Relaxed structures: Pm-3m NdB6(111) on Pmmn Ag3Sn(100)

2 cells of NdB6(111) on 2 of Ag3Sn(100), with [10-1] along [010]; the film is strained by +3.2% and +2.3% in the plane and −1.7% along its normal. The learned potential PET-MAD placed the film on the substrate, for up to three pairs of terminations. DFT then relaxed up to 6 Å on each side of the interface, with the rest of the substrate held and the rest of the film rigid, and the same atoms of each slab alone.

The interface (30 Ag, 60 B, 10 Nd and 10 Sn atoms), relaxed in r2SCAN+rVV10:
110
Lattice="0 6.0215 0 -10.3303 0 0 0 0 35.84" pbc="T T F"
Sn -9.432 0.003 6.871
Sn -4.267 0.003 6.871
Ag -6.883 1.488 7.128
Ag -1.718 1.488 7.128
Ag -9.427 3.01 7.113
Ag -4.262 3.01 7.113
Ag -6.883 4.535 7.128
Ag -1.718 4.535 7.128
Ag -6.019 0.001 9.476
Ag -0.854 0.001 9.476
Ag -8.62 1.463 9.469
Ag -3.455 1.463 9.469
Sn -6.057 3.013 9.488
Sn -0.892 3.013 9.488
Ag -8.623 4.561 9.469
Ag -3.458 4.561 9.469
Sn -9.462 0 11.877
Sn -4.296 0 11.877
Ag -6.906 1.506 11.877
Ag -1.74 1.506 11.877
Ag -9.436 3.011 11.877
Ag -4.271 3.011 11.877
Ag -6.906 4.516 11.877
Ag -1.74 4.516 11.877
Ag -0.913 0.003 14.249
Ag -6.128 0.004 14.27
Ag -8.599 1.533 14.26
Ag -3.432 1.482 14.29
Sn -6.051 3.015 14.266
Ag -8.599 4.496 14.261
Ag -3.432 4.543 14.29
Sn -0.889 3.014 14.37
Sn -9.465 0.007 16.553
Sn -4.341 0.005 16.673
Ag -6.906 1.545 16.727
Ag -1.749 1.516 16.733
Ag -4.282 3.013 16.654
Ag -6.902 4.494 16.729
Ag -1.752 4.522 16.733
Ag -9.467 3.019 16.756
B -1.607 0.013 18.782
B -3.058 0.896 18.768
B -8.272 2.168 18.797
B -6.787 3.022 18.758
B -8.272 3.878 18.796
B -3.057 5.15 18.768
Nd -6.145 0.015 19.406
Nd -0.866 3.021 19.403
B -5.35 3.023 19.644
B -0.185 0.013 19.677
B -8.979 0.91 19.675
B -3.804 2.133 19.651
B -3.803 3.914 19.651
B -8.979 5.136 19.674
B -8.464 0.013 21.119
B -10.005 0.901 21.12
B -4.838 2.134 21.1
B -3.294 3.023 21.102
B -4.838 3.913 21.1
B -10.006 5.146 21.12
Nd -7.729 3.024 21.547
Nd -2.613 0.013 21.551
B -7.067 0.013 22.048
B -5.52 0.905 22.027
B -0.355 2.131 22.038
B -1.902 3.023 22.04
B -0.355 3.915 22.038
B -5.519 5.142 22.027
B -4.996 0.014 23.459
B -6.537 0.904 23.469
B -1.378 2.134 23.468
B -10.165 3.025 23.464
B -1.378 3.913 23.468
B -6.537 5.144 23.47
Nd -9.467 0.015 23.874
Nd -4.302 3.025 23.874
B -3.598 0.016 24.38
B -2.066 0.903 24.378
B -7.23 2.135 24.377
B -8.763 3.027 24.38
B -7.231 3.914 24.378
B -2.065 5.145 24.377
B -1.548 0.013 25.816
B -3.09 0.909 25.817
B -8.257 2.13 25.815
B -6.713 3.024 25.816
B -8.255 3.919 25.817
B -3.092 5.14 25.815
Nd -6.02 0 26.188
Nd -0.855 3.011 26.188
B -0.139 0.012 26.77
B -8.954 0.893 26.762
B -3.787 2.145 26.763
B -5.304 3.022 26.77
B -3.789 3.904 26.762
B -8.952 5.156 26.763
B -8.444 0.015 28.241
B -9.956 0.887 28.248
B -4.79 2.146 28.245
B -3.279 3.026 28.241
B -4.791 3.898 28.248
B -9.956 5.157 28.245
Nd -2.584 0.004 28.533
Nd -7.749 3.014 28.533
B -6.938 0.015 28.922
B -5.528 0.825 28.927
B -0.368 2.21 28.925
B -1.773 3.026 28.922
B -0.363 3.836 28.927
B -5.533 5.221 28.925

The strained slab of Pm-3m NdB6(111) alone (60 B and 10 Nd atoms), relaxed in r2SCAN+rVV10:
70
Lattice="0 6.0215 0 -10.3303 0 0 0 0 24" pbc="T T F"
B -1.713 0.018 7.058
B -3.131 0.831 7.059
B -8.296 2.216 7.059
B -6.878 3.028 7.058
B -8.296 3.841 7.059
B -3.131 5.227 7.059
Nd -6.047 0.022 7.529
Nd -0.881 3.029 7.529
B -9.02 0.897 7.749
B -3.855 2.15 7.75
B -3.855 3.908 7.75
B -9.02 5.16 7.75
B -0.217 0.018 7.756
B -5.382 3.029 7.756
B -8.493 0.018 9.202
B -10.031 0.906 9.211
B -4.866 2.141 9.211
B -3.328 3.029 9.202
B -4.866 3.917 9.211
B -10.032 5.152 9.211
Nd -2.604 0.017 9.788
Nd -7.769 3.029 9.788
B -7.098 0.018 10.136
B -5.548 0.913 10.136
B -0.382 2.135 10.136
B -1.933 3.029 10.136
B -0.383 3.923 10.136
B -5.547 5.146 10.136
B -5.031 0.019 11.569
B -6.574 0.907 11.573
B -1.408 2.139 11.573
B -10.196 3.03 11.569
B -1.408 3.918 11.573
B -6.573 5.15 11.573
Nd -9.501 0.019 11.979
Nd -4.335 3.03 11.979
B -3.631 0.021 12.486
B -2.099 0.908 12.484
B -7.263 2.139 12.483
B -8.796 3.032 12.486
B -7.264 3.918 12.484
B -2.098 5.15 12.483
B -1.581 0.018 13.922
B -3.123 0.913 13.923
B -8.29 2.134 13.921
B -6.746 3.028 13.922
B -8.288 3.924 13.923
B -3.125 5.145 13.921
Nd -6.053 0.005 14.294
Nd -0.888 3.016 14.294
B -0.172 0.016 14.875
B -8.987 0.898 14.868
B -3.82 2.15 14.869
B -5.337 3.027 14.875
B -3.822 3.909 14.868
B -8.985 5.161 14.869
B -8.477 0.02 16.347
B -3.312 3.031 16.347
B -9.989 0.892 16.354
B -4.823 2.151 16.351
B -4.824 3.903 16.354
B -9.989 5.162 16.351
Nd -2.617 0.008 16.639
Nd -7.782 3.019 16.639
B -6.971 0.02 17.028
B -5.561 0.83 17.033
B -0.401 2.215 17.031
B -1.806 3.03 17.028
B -0.396 3.84 17.033
B -5.566 5.225 17.031
